Relaxed point defects in AgAlZn2TeS3 (Pmn21)

Each is one defect in a periodic cell, named by the atoms that it adds and removes. Nearby atoms may have rearranged, and its site needn't be the most stable one. Unless it was free, the lattice is the bulk crystal's, which may come from another functional.

Zn in place of one Al atom (Ag6Al5S18Te6Zn13, charge -1), loosely relaxed in r2SCAN:
48
Lattice="0 6.9817 -6.4469 8.0416 0 -6.4469 -8.0416 -6.9817 -6.4469" pbc="T T T"
Te -0.004 -1.07 -16.762
Zn -0.006 1.485 -16.027
S 0.001 -5.487 -13.777
S -2.156 -2.385 -13.687
S 0.011 1.459 -13.701
S 5.897 4.597 -13.677
Te -4.001 1.059 -13.553
Te 4.037 1.065 -13.535
Ag -0.002 -1.007 -13.059
Zn -1.895 -4.529 -12.774
Al -4.013 -1.446 -12.819
Zn -1.854 2.405 -12.784
Zn 1.877 2.412 -12.788
S -4.036 -1.464 -10.553
S 4.031 -1.471 -10.556
S 4.021 5.487 -10.56
S -1.932 -4.584 -10.477
S 1.926 -4.575 -10.474
S -1.874 2.385 -10.424
S 1.877 2.39 -10.426
S 6.163 2.372 -10.441
Te -0.009 -1.073 -10.291
Ag -4.013 -5.98 -9.872
Ag -4.065 1.017 -9.852
Ag 4 0.998 -9.859
Zn -2.157 -2.475 -9.601
Zn 2.129 -2.47 -9.593
Zn -5.96 -2.423 -9.593
Al -0.002 1.446 -9.594
Zn 2.129 4.548 -9.564
Zn 5.949 4.564 -9.601
S -0.001 1.483 -7.322
S -5.884 -2.387 -7.229
S -2.151 -2.404 -7.229
S 2.155 -2.401 -7.223
S 2.151 4.592 -7.216
Te 4.032 1.051 -7.106
Ag -0.002 -1.021 -6.645
Ag 0.002 5.984 -6.6
Al -4.011 -1.461 -6.381
Al 4.019 -1.464 -6.378
Zn 1.91 2.424 -6.354
Zn -6.121 -4.544 -6.33
Zn -1.893 2.436 -6.342
S 1.876 2.374 -4.005
Te 0.006 -1.064 -3.875
Zn -2.126 -2.43 -3.136
Al 0.001 1.459 -3.143

Al in place of one S atom (Ag6Al7S17Te6Zn12, charge +1), loosely relaxed in r2SCAN:
48
Lattice="0 6.9817 -6.4469 8.0416 0 -6.4469 -8.0416 -6.9817 -6.4469" pbc="T T T"
Te -0.014 -0.788 -16.401
S 0.097 -5.568 -13.807
S -2.165 -2.394 -13.707
Te -3.668 1.076 -13.62
S 5.824 4.605 -13.603
Te 3.75 1.059 -13.432
Ag 0 -0.794 -13.299
Zn -1.861 -4.584 -12.992
Al -4.026 -1.422 -12.875
Zn -1.367 1.667 -12.373
Zn 1.294 1.586 -12.344
S -1.942 -4.51 -10.689
S 1.987 -4.518 -10.709
S 4.168 -1.476 -10.634
S -4.069 -1.351 -10.61
S 3.938 5.493 -10.574
Te 0.041 -0.951 -10.508
S 6.172 2.449 -10.394
S -1.917 2.308 -10.199
S 1.859 2.333 -10.206
Ag -3.991 -5.959 -9.943
Ag 4.076 0.96 -9.877
Zn -2.163 -2.369 -9.833
Zn 2.212 -2.392 -9.814
Al 0.025 -5.068 -9.746
Ag -4.182 1.056 -9.723
Zn -5.914 -2.367 -9.61
Zn 5.878 4.636 -9.607
Zn 2.069 4.57 -9.51
Al -0.023 1.463 -9.346
Al 0.041 -3.75 -7.545
S -1.995 -2.41 -7.46
S 2.054 -2.44 -7.438
S -5.778 -2.397 -7.269
S 2.073 4.663 -7.159
Te 3.966 1.043 -7.13
S -0.098 1.482 -7.12
Zn -5.94 -4.598 -6.565
Ag 0.032 -1.023 -6.645
Al -3.881 -1.494 -6.453
Al 3.902 -1.466 -6.387
Ag -0.078 5.986 -6.377
Zn -2.078 2.44 -6.275
Zn 1.896 2.471 -6.31
S 1.898 2.435 -3.971
Te -0.007 -1.073 -3.892
Al 0.016 1.462 -3.17
Zn -2.084 -2.435 -3.064

Al in place of one S atom (Ag6Al7S17Te6Zn12, charge +3), loosely relaxed in r2SCAN:
48
Lattice="0 6.9817 -6.4469 8.0416 0 -6.4469 -8.0416 -6.9817 -6.4469" pbc="T T T"
Te -0.013 -0.897 -16.386
Al -0.089 0.72 -13.975
S -2.201 -2.371 -13.717
Te -3.784 1.031 -13.731
S 0.058 -5.432 -13.557
S 5.896 4.648 -13.563
Te 3.996 1.07 -13.53
Zn -2.137 -4.51 -12.875
Ag 0.021 -1.602 -12.864
Al -4.038 -1.418 -12.788
Zn 2.043 2.509 -12.619
Zn -1.971 2.554 -12.621
Al 0.041 -5.515 -11.106
S 1.988 -4.586 -10.592
S -1.882 -4.575 -10.537
S 4.046 -1.485 -10.514
S -3.964 -1.445 -10.541
S 3.953 5.501 -10.536
S 6.152 2.38 -10.367
Te 0.032 -1.001 -10.266
S -1.906 2.415 -10.35
S 1.854 2.429 -10.347
Ag -4.107 -5.968 -10.064
Ag 3.971 0.988 -9.895
Ag -4.011 0.986 -9.823
Zn -5.827 -2.417 -9.609
Zn -2.066 -2.411 -9.586
Zn 2.135 -2.434 -9.594
Zn 5.802 4.526 -9.625
Al -0.022 1.514 -9.514
Zn 2.072 4.598 -9.467
S -5.778 -2.337 -7.262
S -0.058 1.488 -7.259
S -2.067 -2.39 -7.219
S 2.087 -2.438 -7.233
Te 3.902 1.041 -7.139
S 2.09 4.666 -7.11
Ag 0.036 -0.972 -6.569
Zn -5.782 -4.486 -6.471
Ag -0.041 5.989 -6.456
Al 3.956 -1.463 -6.352
Al -3.919 -1.42 -6.32
Zn -1.915 2.471 -6.282
Zn 1.832 2.462 -6.308
S 1.822 2.434 -3.94
Te -0.011 -1.03 -3.803
Al -0.021 1.445 -3.081
Zn -2.115 -2.376 -3.021

Al in place of one S atom (Ag6Al7S17Te6Zn12, charge +5), loosely relaxed in r2SCAN:
48
Lattice="0 6.9817 -6.4469 8.0416 0 -6.4469 -8.0416 -6.9817 -6.4469" pbc="T T T"
Te 0.232 -0.875 -16.898
Al -0.588 1.253 -15.743
S -0.15 -5.578 -13.842
S -2.155 -2.401 -13.755
Te 3.929 1.08 -13.799
S -0.07 1.501 -13.651
S 2.004 -2.346 -13.638
S 5.866 4.627 -13.607
Ag -0.15 -0.978 -13.147
Al -4.09 -1.655 -12.921
Zn -1.969 -4.578 -12.836
Zn 1.949 2.498 -12.813
Te -4.147 1.093 -12.747
Zn -1.602 2.827 -12.609
S -4.075 -1.858 -10.609
S 4.04 -1.581 -10.622
Al -5.373 -0.01 -10.57
S 6.081 2.266 -10.601
S 2.049 2.371 -10.501
S -1.946 -4.492 -10.438
Te 0.007 -0.998 -10.423
S -1.564 2.675 -10.361
S 4.054 5.604 -10.449
Ag -4.064 -5.888 -10.123
Ag 4.041 0.838 -9.85
Ag -3.699 1.599 -9.943
Al 0.178 1.498 -9.586
Zn 2.115 4.537 -9.629
Zn -1.98 -2.335 -9.493
Zn 5.506 4.142 -9.526
Zn -5.938 -2.729 -9.433
Zn 2.189 -1.754 -9.342
S -0.007 1.445 -7.348
S 2.057 4.552 -7.271
S -2.204 -2.28 -7.231
S 2.132 -2.313 -7.152
Te 3.985 1.057 -7.104
Zn -6.256 -4.575 -6.969
Ag -0.04 5.917 -6.788
Ag -0.033 -0.962 -6.652
Zn -1.898 2.434 -6.501
Al -4.106 -1.434 -6.421
Zn 1.855 2.392 -6.379
Al 4.02 -1.416 -6.28
S 1.787 2.29 -3.995
Te 0.053 -1.074 -3.942
Al -0.12 1.364 -3.223
Zn -2.054 -2.168 -3.01

Al in place of one S atom (Ag6Al7S17Te6Zn12, charge -1), loosely relaxed in r2SCAN:
48
Lattice="0 6.9817 -6.4469 8.0416 0 -6.4469 -8.0416 -6.9817 -6.4469" pbc="T T T"
Te 0.062 -0.985 -16.724
Al -0.086 1.609 -16.105
S -0.062 -5.439 -13.871
S -2.22 -2.278 -13.776
Al -0.317 2.226 -13.715
Te -4.258 1.079 -13.581
S 6.016 4.633 -13.628
Te 3.953 0.998 -13.442
Ag -0.642 -0.358 -13.098
Zn -1.95 -4.441 -12.984
Al -4.102 -1.418 -12.853
Zn 1.716 2.629 -12.592
Zn -2.09 1.522 -12.187
S -1.921 -4.516 -10.694
S 1.843 -4.541 -10.575
S 4.155 -1.576 -10.628
S -3.957 -1.428 -10.583
S 4.051 5.586 -10.575
S 6.189 2.433 -10.507
Te 0.136 -1.022 -10.433
S 1.98 2.432 -10.253
S -1.917 2.308 -10.051
Ag 4.111 0.903 -9.991
Ag -3.908 -5.888 -9.873
Zn -2.009 -2.406 -9.679
Ag -4.283 0.988 -9.737
Zn 5.962 4.62 -9.679
Zn 2.223 -2.458 -9.612
Zn -5.852 -2.388 -9.562
Al 0.088 1.445 -9.49
Zn 2.166 4.615 -9.527
S -1.931 -2.622 -7.337
S 2.376 -2.315 -7.283
S -5.81 -2.304 -7.244
Te 4.036 1.123 -7.213
S 0.031 1.389 -7.231
S 2.079 4.597 -7.184
Ag 0.13 -1.158 -6.706
Ag 0.031 6.099 -6.587
Al -3.812 -1.594 -6.466
Zn -6.261 -4.416 -6.433
Al 4.157 -1.348 -6.397
Zn -1.935 2.382 -6.439
Zn 1.909 2.419 -6.347
S 1.924 2.428 -4.006
Te 0.049 -1.047 -3.921
Al 0.016 1.495 -3.23
Zn -2.043 -2.4 -3.078

Al in place of one S atom (Ag6Al7S17Te6Zn12, charge -3), loosely relaxed in r2SCAN:
48
Lattice="0 6.9817 -6.4469 8.0416 0 -6.4469 -8.0416 -6.9817 -6.4469" pbc="T T T"
Te -0.19 -1.121 -16.687
Al 0.158 1.693 -16.046
S -0.023 -5.444 -13.879
S -0.026 1.37 -13.699
S 5.948 4.66 -13.688
S -2.154 -2.482 -13.632
Te -4.062 1.032 -13.594
Te 4.108 1.099 -13.462
Ag -0.033 -1.079 -12.927
Al -3.977 -1.436 -12.831
Zn -1.928 2.329 -12.82
Zn 1.853 2.386 -12.777
Zn -1.867 -4.649 -12.742
Zn 1.342 -3.508 -12.249
Al -5.964 1.451 -11.225
S 3.982 -1.556 -10.6
S -4.006 -1.479 -10.581
S 6.103 2.258 -10.502
S -1.77 2.45 -10.467
S 4.023 5.402 -10.54
S -1.944 -4.662 -10.409
S 1.908 2.34 -10.408
Te 0.094 -1.122 -10.181
Ag -4.057 -6.069 -9.881
Ag 3.972 0.844 -9.834
Zn 2.123 -3.556 -9.695
Zn -2.121 -2.46 -9.66
Zn -6.002 -2.349 -9.737
Ag -4.04 1.518 -9.698
Al 0.003 1.402 -9.619
Zn 2.098 4.515 -9.57
Zn 5.915 4.378 -9.546
S -5.808 -2.087 -7.422
S -2.123 -2.453 -7.266
S 0.007 1.472 -7.335
S 2.195 -2.488 -7.232
S 2.154 4.596 -7.215
Te 4.006 1.004 -7.069
Ag 0.074 -1.095 -6.742
Ag 0.079 6.149 -6.512
Al 4.002 -1.546 -6.361
Al -3.921 -1.436 -6.378
Zn 1.904 2.427 -6.356
Zn -1.853 2.497 -6.385
S 1.851 2.389 -4.024
Te 0.02 -1.073 -3.931
Zn -2.161 -2.373 -3.171
Al -0.039 1.443 -3.188

Al in place of one S atom (Ag6Al7S17Te6Zn12, charge +2, atomic moments summing to 0.5 μB), loosely relaxed in r2SCAN:
48
Lattice="0 6.9817 -6.4469 8.0416 0 -6.4469 -8.0416 -6.9817 -6.4469" pbc="T T T"
Te -0.007 -0.91 -16.409
S -2.198 -2.517 -13.765
Al -0.475 0.709 -13.668
Te -3.443 1.02 -13.651
S 0.137 -5.461 -13.583
Te 3.771 1.139 -13.463
S 5.873 4.637 -13.545
Ag 0.056 -1.62 -12.961
Zn -2.126 -4.628 -12.904
Al -3.952 -1.46 -12.823
Zn 1.429 2.479 -12.732
Zn -1.45 2.847 -12.547
Al 0.078 -5.551 -11.088
S -1.853 -4.58 -10.573
S 2.033 -4.615 -10.619
S -3.962 -1.444 -10.565
S 4.036 -1.475 -10.534
S 3.949 5.511 -10.54
S 6.167 2.361 -10.384
S 1.804 2.464 -10.4
Te 0.04 -0.982 -10.321
S -1.912 2.463 -10.319
Ag 3.915 1.029 -9.955
Ag -4.069 -5.973 -9.935
Ag -3.967 0.97 -9.728
Zn 5.831 4.525 -9.677
Zn -5.837 -2.414 -9.631
Zn -2.048 -2.4 -9.632
Zn 2.125 -2.444 -9.625
Al -0.028 1.541 -9.49
Zn 2.075 4.594 -9.465
S 2.055 -2.453 -7.268
S -5.733 -2.44 -7.282
S -2.068 -2.255 -7.261
Te 3.866 0.993 -7.174
S -0.088 1.523 -7.242
S 2.122 4.688 -7.112
Ag 0.086 -0.931 -6.559
Zn -5.603 -4.553 -6.459
Al 3.91 -1.505 -6.358
Al -3.955 -1.37 -6.351
Ag -0.047 5.988 -6.361
Zn -2.033 2.422 -6.311
Zn 1.847 2.471 -6.313
S 1.869 2.409 -3.945
Te -0.018 -1.026 -3.792
Al 0.003 1.456 -3.073
Zn -2.144 -2.344 -2.991

Al in place of one S atom (Ag6Al7S17Te6Zn12, charge +4, atomic moments summing to 0.5 μB), loosely relaxed in r2SCAN:
48
Lattice="0 6.9817 -6.4469 8.0416 0 -6.4469 -8.0416 -6.9817 -6.4469" pbc="T T T"
Te -0.056 -1.138 -16.679
Al -0.496 1.263 -15.797
S -0.053 -5.574 -13.807
S -2.089 -2.426 -13.734
Te 3.978 1.108 -13.691
S -0.044 1.534 -13.682
S 2.08 -2.3 -13.643
S 5.994 4.692 -13.572
Te -3.996 1.042 -13.307
Ag -0.084 -0.944 -13.103
Al -4.018 -1.634 -12.958
Zn -1.924 -4.601 -12.848
Zn 1.952 2.499 -12.807
Zn -1.79 2.654 -12.649
Al -5.821 0.138 -11.051
S -4.158 -1.51 -10.656
S 4.05 -1.549 -10.576
S -1.912 -4.479 -10.464
S 6.104 2.249 -10.544
S 1.952 2.381 -10.489
S 4.028 5.582 -10.462
Te -0.025 -1.011 -10.385
S -1.771 2.517 -10.372
Ag 3.963 0.898 -9.857
Ag -3.95 1.377 -9.947
Ag -4.002 -5.929 -9.767
Al 0.079 1.504 -9.582
Zn 5.593 4.207 -9.555
Zn 2.084 4.548 -9.639
Zn -5.865 -2.617 -9.479
Zn -2.06 -2.333 -9.493
Zn 2.182 -1.827 -9.364
S -0.005 1.465 -7.332
S 2.112 4.53 -7.265
S -2.185 -2.313 -7.218
S 2.189 -2.318 -7.16
Te 4.016 1.069 -7.108
Zn -6.136 -4.52 -7.02
Ag 0.002 -0.966 -6.655
Zn -1.898 2.459 -6.453
Ag 0.202 6.01 -6.497
Al -4.046 -1.379 -6.382
Al 4.085 -1.407 -6.296
Zn 1.885 2.364 -6.334
S 1.857 2.321 -3.957
Te -0.004 -1.102 -3.938
Al -0.068 1.359 -3.203
Zn -2.081 -2.314 -2.999

Al in place of one S atom (Ag6Al7S17Te6Zn12, charge -2, atomic moments summing to 0.4 μB), loosely relaxed in r2SCAN:
48
Lattice="0 6.9817 -6.4469 8.0416 0 -6.4469 -8.0416 -6.9817 -6.4469" pbc="T T T"
Te -0.004 -1.024 -16.934
Al -0.015 1.538 -16.156
S -0.03 -5.389 -13.859
S -2.285 -2.363 -13.774
S 2.095 -2.227 -13.708
Al 0.194 1.447 -13.749
S 5.927 4.624 -13.701
Te -4.133 1.105 -13.581
Te 4.098 1.119 -13.458
Zn -1.937 -4.474 -12.902
Ag -0.623 -0.712 -12.867
Al -4.088 -1.376 -12.828
Zn 1.87 2.553 -12.603
Zn -1.802 1.788 -12.524
S -1.891 -4.498 -10.613
S 1.883 -4.529 -10.634
S 4.042 -1.505 -10.594
S -3.997 -1.419 -10.559
S 4.036 5.582 -10.571
S 6.193 2.451 -10.489
Te 0.05 -1.063 -10.208
S -1.887 2.342 -10.228
S 1.977 2.467 -10.244
Ag -3.91 -5.892 -9.87
Ag 4.097 0.962 -9.948
Ag -4.203 1.044 -9.762
Zn 5.963 4.644 -9.66
Zn 2.168 -2.488 -9.554
Zn -5.949 -2.314 -9.588
Zn -2.13 -2.427 -9.506
Al 0.067 1.481 -9.522
Zn 2.152 4.643 -9.525
S 0.098 1.44 -7.251
S -2.19 -2.517 -7.202
S 2.244 -2.307 -7.21
Te 4.055 1.1 -7.166
S 2.099 4.632 -7.186
Ag -0.035 6.092 -6.775
Ag -0.074 -1.138 -6.7
Zn -6.157 -4.384 -6.489
Al -3.98 -1.446 -6.446
Al 4.084 -1.391 -6.394
Zn -1.815 2.43 -6.412
Zn 1.957 2.463 -6.331
S 1.928 2.451 -3.99
Te 0.016 -1.013 -3.905
Zn -2.115 -2.418 -3.165
Al 0.02 1.524 -3.213

Al in place of one Te atom (Ag6Al7S18Te5Zn12, charge +1), relaxed in r2SCAN:
48
Lattice="0 6.9817 -6.4469 8.0416 0 -6.4469 -8.0416 -6.9817 -6.4469" pbc="T T T"
Te 0.019 -1.119 -16.728
Al -0.048 1.382 -15.986
S -0.006 -5.537 -13.802
S -0.003 1.465 -13.705
S 5.882 4.621 -13.69
S -2.155 -2.418 -13.602
S 2.108 -2.391 -13.605
Te -3.988 1.061 -13.511
Te 4.045 1.067 -13.53
Ag -0.048 -1.033 -13.376
Zn -1.888 -4.62 -12.79
Al -4.032 -1.45 -12.769
Zn 1.919 2.432 -12.789
Zn -1.902 2.454 -12.734
S 4.062 5.517 -10.562
S 1.803 -4.662 -10.481
S -3.965 -1.493 -10.507
S 3.998 -1.467 -10.539
S 1.956 2.517 -10.467
S -1.93 -4.78 -10.446
S -1.875 2.428 -10.407
S 6.155 2.389 -10.446
Al -0.301 -0.925 -10.002
Ag 3.986 1.032 -9.859
Ag -4.137 -6.018 -9.813
Ag -4.051 1.018 -9.843
Zn -2.014 -2.615 -9.689
Al 0.102 1.567 -9.656
Zn 2.135 4.665 -9.567
Zn -5.873 -2.442 -9.537
Zn 5.91 4.527 -9.538
Zn 2.584 -2.843 -9.434
S 0.01 1.546 -7.356
S 2.114 -2.368 -7.264
S -2.184 -2.424 -7.248
S 2.142 4.627 -7.213
Te 4.006 1.078 -7.119
Ag -0.122 -0.936 -6.891
Ag -0.012 5.966 -6.61
Zn -6.146 -4.601 -6.409
Al -4.026 -1.464 -6.379
Al 4.025 -1.416 -6.379
Zn -1.879 2.471 -6.343
Zn 1.91 2.459 -6.341
Te 0.018 -1.02 -4.016
S 1.883 2.404 -3.995
Al -0.005 1.464 -3.178
Zn -2.058 -2.36 -3.146

Al in place of one Te atom (Ag6Al7S18Te5Zn12, charge +3), loosely relaxed in r2SCAN:
48
Lattice="0 6.9817 -6.4469 8.0416 0 -6.4469 -8.0416 -6.9817 -6.4469" pbc="T T T"
Te -0.036 -1.04 -16.816
Al -0.048 1.352 -15.905
S -0.014 -5.498 -13.8
S 2.136 -2.34 -13.667
S 0.003 1.372 -13.65
S 5.907 4.63 -13.702
S -2.124 -2.366 -13.639
Te -3.952 1.09 -13.553
Te 4.027 1.097 -13.539
Zn -1.977 -4.602 -12.972
Al -4.021 -1.442 -12.835
Ag 0.005 -1.09 -12.795
Zn 1.895 2.413 -12.765
Zn -1.857 2.464 -12.786
Al -0.072 -2.651 -10.842
S -1.763 -4.462 -10.477
S 1.619 -4.388 -10.514
S 4.053 -1.423 -10.549
S -4.06 -1.332 -10.549
S 6.177 2.404 -10.459
S 4.069 5.531 -10.516
S -1.921 2.431 -10.447
S 1.923 2.366 -10.431
Ag -4.182 -5.991 -9.859
Ag 4.097 1.026 -9.804
Ag -4.125 1.141 -9.816
Zn -5.976 -2.345 -9.594
Zn 5.935 4.539 -9.553
Zn 2.185 4.586 -9.565
Al -0.009 1.965 -9.488
Zn -2.569 -2.56 -9.405
Zn 2.736 -2.765 -9.323
S -0.018 1.488 -7.344
S 2.157 -2.399 -7.193
S -2.103 -2.341 -7.21
S 2.139 4.632 -7.225
Te 3.951 1.053 -7.071
Ag 0.062 -0.968 -6.732
Ag 0.007 6.002 -6.669
Zn -6.097 -4.575 -6.565
Al -4.02 -1.421 -6.38
Al 4.06 -1.446 -6.331
Zn -1.9 2.489 -6.347
Zn 1.875 2.498 -6.328
Te 0.088 -1.028 -3.96
S 1.879 2.476 -3.994
Zn -2.034 -2.289 -3.155
Al 0.013 1.477 -3.179

Al in place of one Te atom (Ag6Al7S18Te5Zn12, charge +5), loosely relaxed in r2SCAN:
48
Lattice="0 6.9817 -6.4469 8.0416 0 -6.4469 -8.0416 -6.9817 -6.4469" pbc="T T T"
Te -0.095 -0.919 -16.748
Al 0.071 1.532 -15.944
Te -3.598 0.938 -13.742
S 0.066 1.456 -13.697
S 0.049 -5.36 -13.632
S 5.881 4.648 -13.629
S -2.085 -2.553 -13.532
S 2.118 -2.499 -13.52
Ag -0.056 -1.077 -13.514
Te 3.988 1.103 -13.491
Zn -2.214 -4.867 -12.797
Al -3.967 -1.471 -12.74
Zn -1.756 2.548 -12.74
Zn 1.913 2.451 -12.698
Al 0.158 -3.458 -12.226
S 1.79 -4.388 -10.656
S -1.469 -4.108 -10.616
S -4.094 -1.286 -10.478
S 4.033 -1.346 -10.461
S 4.039 5.501 -10.489
S 1.882 2.412 -10.375
S 6.124 2.439 -10.382
S -1.936 2.503 -10.435
Ag -4.513 -6.1 -9.904
Ag 4.044 1.11 -9.767
Ag -4.011 1.182 -9.745
Zn -6.041 -2.258 -9.552
Zn 2.16 4.594 -9.51
Zn 5.906 4.562 -9.524
Zn -2.59 -2.509 -9.368
Al -0.044 2.074 -9.407
Zn 2.664 -2.709 -9.324
S -0.073 1.511 -7.286
S 2.077 -2.4 -7.183
S -2.161 -2.314 -7.178
S 2.196 4.651 -7.163
Te 3.76 0.984 -7.05
Zn -5.656 -4.893 -6.576
Ag 0.014 -0.948 -6.553
Ag 0.018 5.922 -6.637
Al 3.984 -1.505 -6.301
Al -4.025 -1.368 -6.261
Zn -1.941 2.498 -6.287
Zn 1.777 2.546 -6.273
S 1.807 2.571 -3.931
Te 0.053 -0.952 -3.789
Zn -2.085 -2.261 -3.077
Al -0.036 1.568 -3.107

Al in place of one Te atom (Ag6Al7S18Te5Zn12, charge -1), relaxed in r2SCAN:
48
Lattice="0 6.9817 -6.4469 8.0416 0 -6.4469 -8.0416 -6.9817 -6.4469" pbc="T T T"
Te -0.019 -1.096 -16.693
Al 0.008 1.454 -16.006
S -0.005 -5.511 -13.771
S 0.012 1.458 -13.706
S 5.915 4.613 -13.658
S -2.163 -2.411 -13.586
S 2.155 -2.412 -13.577
Te -3.992 1.052 -13.52
Te 4.043 1.061 -13.537
Ag 0.012 -1.049 -13.278
Al -4.06 -1.456 -12.766
Zn -1.889 2.494 -12.77
Zn 1.94 2.468 -12.772
Zn -1.895 -4.61 -12.724
S -4.106 -1.539 -10.528
S 4.08 -1.458 -10.544
S 4.038 5.518 -10.543
S -1.894 -4.68 -10.403
S 1.93 -4.716 -10.408
S 6.143 2.388 -10.427
S -1.888 2.454 -10.444
S 1.888 2.487 -10.443
Al 0.016 -1.077 -10.149
Ag -3.929 0.931 -9.85
Ag 3.92 1.01 -9.862
Ag -4.074 -5.978 -9.827
Zn 1.993 -2.368 -9.792
Zn -1.986 -2.323 -9.784
Al 0.004 1.393 -9.724
Zn 2.109 4.616 -9.578
Zn -5.948 -2.482 -9.503
Zn 5.882 4.534 -9.519
S -0.006 1.49 -7.377
S -2.15 -2.394 -7.281
S 2.182 -2.408 -7.266
S 2.132 4.595 -7.22
Te 4.02 1.059 -7.092
Ag 0.036 -1.018 -6.838
Ag 0.009 5.975 -6.578
Al 4.012 -1.473 -6.375
Zn -1.871 2.43 -6.354
Zn 1.872 2.41 -6.364
Zn -6.14 -4.613 -6.285
Al -3.951 -1.453 -6.342
Te 0.008 -1.031 -3.96
S 1.85 2.372 -3.993
Al -0.027 1.442 -3.15
Zn -2.091 -2.39 -3.131

Al in place of one Te atom (Ag6Al7S18Te5Zn12, charge -3), relaxed in r2SCAN:
48
Lattice="0 6.9817 -6.4469 8.0416 0 -6.4469 -8.0416 -6.9817 -6.4469" pbc="T T T"
Te -0.024 -1.08 -16.673
Al 0.014 1.502 -16.054
S 0.009 -5.514 -13.772
S 0.019 1.587 -13.805
S -2.187 -2.42 -13.662
S 2.143 -2.404 -13.631
S 5.94 4.627 -13.623
Te -3.984 1.037 -13.494
Te 4.048 1.017 -13.486
Ag -0.019 -0.868 -12.964
Zn -1.881 -4.557 -12.751
Al -4.029 -1.471 -12.768
Zn -1.868 2.445 -12.688
Zn 1.941 2.419 -12.715
S -4.083 -1.547 -10.53
S 4.047 -1.481 -10.469
Al 0.002 -1.09 -10.541
S 4.025 5.506 -10.505
S -1.89 -4.658 -10.44
S 1.947 -4.704 -10.435
S -1.862 2.42 -10.365
S 1.854 2.446 -10.384
S 6.145 2.368 -10.393
Ag -4.009 -5.982 -9.803
Ag -3.953 0.926 -9.812
Ag 3.888 0.987 -9.824
Zn 1.873 -2.317 -9.662
Zn -1.902 -2.248 -9.644
Al -0.001 1.23 -9.628
Zn 2.047 4.598 -9.573
Zn -5.929 -2.466 -9.514
Zn 5.879 4.525 -9.533
Ag 0.023 -1.036 -7.971
S 0.002 1.579 -7.266
S -2.228 -2.464 -7.163
S 2.25 -2.46 -7.155
S 2.14 4.61 -7.202
Te 4.026 1.058 -7.047
Ag 0.028 5.987 -6.541
Zn -6.122 -4.554 -6.307
Al -4.012 -1.51 -6.272
Al 4.04 -1.482 -6.328
Zn -1.881 2.435 -6.312
Zn 1.876 2.44 -6.308
Te 0.001 -1.04 -4.06
S 1.868 2.36 -3.952
Al -0.017 1.392 -3.152
Zn -2.07 -2.391 -3.12

Al in place of one Te atom (Ag6Al7S18Te5Zn12, charge +2, atomic moments summing to 0.4 μB), loosely relaxed in r2SCAN:
48
Lattice="0 6.9817 -6.4469 8.0416 0 -6.4469 -8.0416 -6.9817 -6.4469" pbc="T T T"
Te 0.008 -1.095 -16.781
Al -0.033 1.381 -16.008
S 0.002 -5.521 -13.807
S -0.008 1.478 -13.728
S 5.876 4.601 -13.71
S -2.115 -2.385 -13.61
S 2.136 -2.384 -13.622
Te 4.04 1.085 -13.561
Te -3.977 1.069 -13.541
Ag 0.007 -1.017 -13.357
Zn -1.886 -4.584 -12.849
Al -4.009 -1.447 -12.806
Zn -1.896 2.444 -12.776
Zn 1.905 2.429 -12.812
S 4.024 -1.462 -10.556
S 4.047 5.469 -10.562
S -1.897 -4.734 -10.485
S 1.781 -4.622 -10.515
S -3.986 -1.459 -10.52
S 1.917 2.428 -10.487
S -1.905 2.413 -10.441
S 6.167 2.372 -10.448
Ag -4.107 1.041 -9.867
Ag 4.002 1.016 -9.865
Ag -4.096 -6.062 -9.848
Zn -2.286 -2.708 -9.609
Zn -5.921 -2.43 -9.551
Al 0.031 1.658 -9.609
Zn 2.14 4.599 -9.569
Zn 2.608 -2.852 -9.47
Al -0.318 -0.99 -9.521
Zn 5.929 4.516 -9.542
S -2.139 -2.365 -7.255
S 2.112 -2.356 -7.289
S 0.011 1.516 -7.33
S 2.151 4.62 -7.224
Te 4.019 1.077 -7.129
Ag -0.034 -0.95 -6.8
Ag -0.014 5.983 -6.676
Zn -6.128 -4.593 -6.433
Al -4.036 -1.422 -6.389
Al 4.035 -1.413 -6.378
Zn -1.896 2.469 -6.329
Zn 1.953 2.471 -6.318
Te 0.039 -1.036 -3.992
S 1.913 2.404 -3.988
Zn -2.058 -2.356 -3.152
Al 0.018 1.463 -3.178

Al in place of one Te atom (Ag6Al7S18Te5Zn12, charge +4, atomic moments summing to 0.5 μB), loosely relaxed in r2SCAN:
48
Lattice="0 6.9817 -6.4469 8.0416 0 -6.4469 -8.0416 -6.9817 -6.4469" pbc="T T T"
Te -0.051 -1.021 -16.748
Al 0.019 1.394 -15.89
Te -3.736 1.011 -13.657
S 0.015 -5.295 -13.642
S -2.199 -2.456 -13.621
S 0.05 1.363 -13.641
S 5.906 4.674 -13.641
Te 4.025 1.116 -13.493
Ag 0.01 -1.156 -13.128
Zn -2.199 -4.706 -12.965
Al -4.045 -1.454 -12.793
Zn -1.766 2.52 -12.753
Zn 1.903 2.431 -12.723
Al 0.049 -3.323 -11.769
S 1.761 -4.478 -10.55
S -1.659 -4.394 -10.527
S 4.043 -1.393 -10.519
S -4.034 -1.336 -10.52
S 4.025 5.517 -10.523
S 1.898 2.421 -10.392
S 6.144 2.432 -10.398
S -1.931 2.489 -10.434
Ag -4.4 -6.07 -9.883
Ag -4.015 1.112 -9.754
Ag 4.062 1.065 -9.819
Zn -5.963 -2.299 -9.566
Zn 5.888 4.569 -9.554
Zn 2.144 4.618 -9.525
Zn 2.658 -2.721 -9.354
Zn -2.581 -2.618 -9.385
Al -0.028 2.072 -9.432
S -0.058 1.523 -7.307
S -5.782 -2.417 -7.193
S 2.105 -2.408 -7.203
S -2.054 -2.324 -7.217
S 2.095 4.686 -7.178
Te 3.793 1.009 -7.091
Zn -5.792 -4.691 -6.61
Ag 0.069 -0.928 -6.593
Ag -0.026 6.108 -6.622
Al 4.002 -1.478 -6.332
Al -3.942 -1.389 -6.339
Zn -1.919 2.525 -6.295
Zn 1.803 2.552 -6.299
S 1.84 2.529 -3.962
Te 0.046 -0.938 -3.829
Zn -2.076 -2.264 -3.091
Al -0.014 1.577 -3.091
